Relaxed structures: Ag3In with Pt on 2 of 15 Ag sites and Ga on 1 of 5 In sites

The cell and atoms relaxed within their starting symmetry. The learned potential PET-MAD chose the sites of any additives.

The crystal (Ag13GaIn4Pt2), relaxed in r2SCAN:
{"group": "P-1", "cell": {"a": 5.92, "b": 7.221, "c": 9.023, "alpha": 75.93, "beta": 72.14, "gamma": 85.8}, "sites": [["Ag", "1d", 0.5, 0, 0], ["Ag", "1g", 0, 0.5, 0.5], ["Ag", "1h", 0.5, 0.5, 0.5], ["Ag", "2i", 0.0983, 0.4135, 0.8046], ["Ag", "2i", 0.0997, 0.8798, 0.2959], ["Ag", "2i", 0.1941, 0.2832, 0.1025], ["Ag", "2i", 0.2969, 0.1909, 0.3978], ["Ag", "2i", 0.4044, 0.1192, 0.6983], ["Ga", "1a", 0, 0, 0], ["In", "2i", 0.2036, 0.8057, 0.6066], ["In", "2i", 0.4171, 0.573, 0.1811], ["Pt", "2i", 0.2816, 0.7387, 0.906]]}
